Relaxed surfaces of ThLiB4C4 (P4/mnc)

Miller indices refer to the conventional cell with roughly a = 5.3 Å, c = 7.3 Å. A slab's termination, or an adsorbate's site, needn't be the most stable one. Unless it was free, the lattice is the bulk crystal's, which may come from another functional.

A (001) slab with C added as an adsorbate (16 B, 17 C, 4 Li and 4 Th atoms), relaxed in RPBE with the first 22 atoms held:
41
Lattice="7.601 0 0 0 7.601 0 0 0 23.0246" pbc="T T F"
Th 3.8 0 6.91
Li 0 0 7.142
C 5.724 0.713 8.261
B 6.751 1.983 8.346
B 0.85 5.618 8.346
C 1.877 6.888 8.261
B 1.846 0.845 8.381
C 0.665 1.884 8.358
C 3.121 1.869 8.414
B 4.662 1.957 8.414
B 1.851 2.934 8.393
B 5.75 4.667 8.393
B 2.939 5.644 8.414
C 4.48 5.732 8.414
C 6.936 5.717 8.358
B 5.755 6.756 8.381
C 5.699 3.154 8.538
C 1.902 4.447 8.538
Th 0 0 10.262
Li 3.8 0 10.262
Li 0 3.8 10.262
Th 3.8 3.8 10.262
C 5.658 0.627 11.883
C 3.051 1.851 11.932
C 1.802 6.913 11.897
B 1.883 0.833 12.014
C 4.382 5.724 11.997
B 2.87 5.793 12.031
B 5.608 6.686 12.005
B 4.568 1.725 12.102
C 0.628 1.903 12.082
B 1.91 2.932 12.091
B 0.773 5.701 12.106
B 6.699 1.795 12.157
C 1.887 4.487 12.199
C 6.848 5.63 12.157
C 5.522 2.962 12.48
B 5.49 4.643 12.458
Th 7.529 3.736 13.749
Li 3.568 4.612 13.728
C 5.345 3.753 13.822

A (001) slab with C added as an adsorbate (16 B, 17 C, 4 Li and 4 Th atoms), relaxed in RPBE with the first 22 atoms held:
41
Lattice="7.601 0 0 0 7.601 0 0 0 23.0246" pbc="T T F"
Th 3.8 0 6.91
Li 0 0 7.142
C 5.724 0.713 8.261
B 6.751 1.983 8.346
B 0.85 5.618 8.346
C 1.877 6.888 8.261
B 1.846 0.845 8.381
C 0.665 1.884 8.358
C 3.121 1.869 8.414
B 4.662 1.957 8.414
B 1.851 2.934 8.393
B 5.75 4.667 8.393
B 2.939 5.644 8.414
C 4.48 5.732 8.414
C 6.936 5.717 8.358
B 5.755 6.756 8.381
C 5.699 3.154 8.538
C 1.902 4.447 8.538
Th 0 0 10.262
Li 3.8 0 10.262
Li 0 3.8 10.262
Th 3.8 3.8 10.262
C 1.871 6.966 11.904
C 5.602 0.704 11.98
C 0.607 1.918 11.998
C 1.878 4.528 11.952
B 0.824 5.705 11.978
B 2.917 5.795 12.05
B 6.672 1.906 12.079
C 4.439 5.7 12.107
C 6.876 5.689 12.096
B 5.613 6.754 12.098
B 1.835 0.838 12.248
B 1.884 2.959 12.165
B 5.651 4.654 12.197
B 4.597 1.833 12.396
C 5.62 3.115 12.37
C 3.028 1.859 12.706
Li 3.808 4.115 13.561
C 2.295 2.626 13.786
Th 0.262 3.698 13.763

A (001) slab (16 B, 16 C, 4 Li and 4 Th atoms), relaxed in RPBE with the first 22 atoms held:
40
Lattice="7.601 0 0 0 7.601 0 0 0 23.0246" pbc="T T F"
Th 3.8 0 6.91
Li 0 0 7.142
C 5.724 0.713 8.261
B 6.751 1.983 8.346
B 0.85 5.618 8.346
C 1.877 6.888 8.261
B 1.846 0.845 8.381
C 0.665 1.884 8.358
C 3.121 1.869 8.414
B 4.662 1.957 8.414
B 1.851 2.934 8.393
B 5.75 4.667 8.393
B 2.939 5.644 8.414
C 4.48 5.732 8.414
C 6.936 5.717 8.358
B 5.755 6.756 8.381
C 5.699 3.154 8.538
C 1.902 4.447 8.538
Th 0 0 10.262
Li 3.8 0 10.262
Li 0 3.8 10.262
Th 3.8 3.8 10.262
C 5.702 0.647 11.992
C 1.896 6.955 11.995
B 1.947 0.867 12.131
B 6.737 1.843 12.106
C 0.677 1.932 12.108
B 1.952 2.955 12.132
B 5.646 4.647 12.133
C 6.92 5.67 12.106
B 0.86 5.759 12.107
B 5.651 6.734 12.129
B 4.648 1.818 12.177
C 3.134 1.917 12.161
C 4.464 5.685 12.164
B 2.949 5.782 12.178
C 5.675 3.09 12.261
C 1.922 4.513 12.262
Li 3.801 3.799 13.377
Th 7.6 3.801 13.608
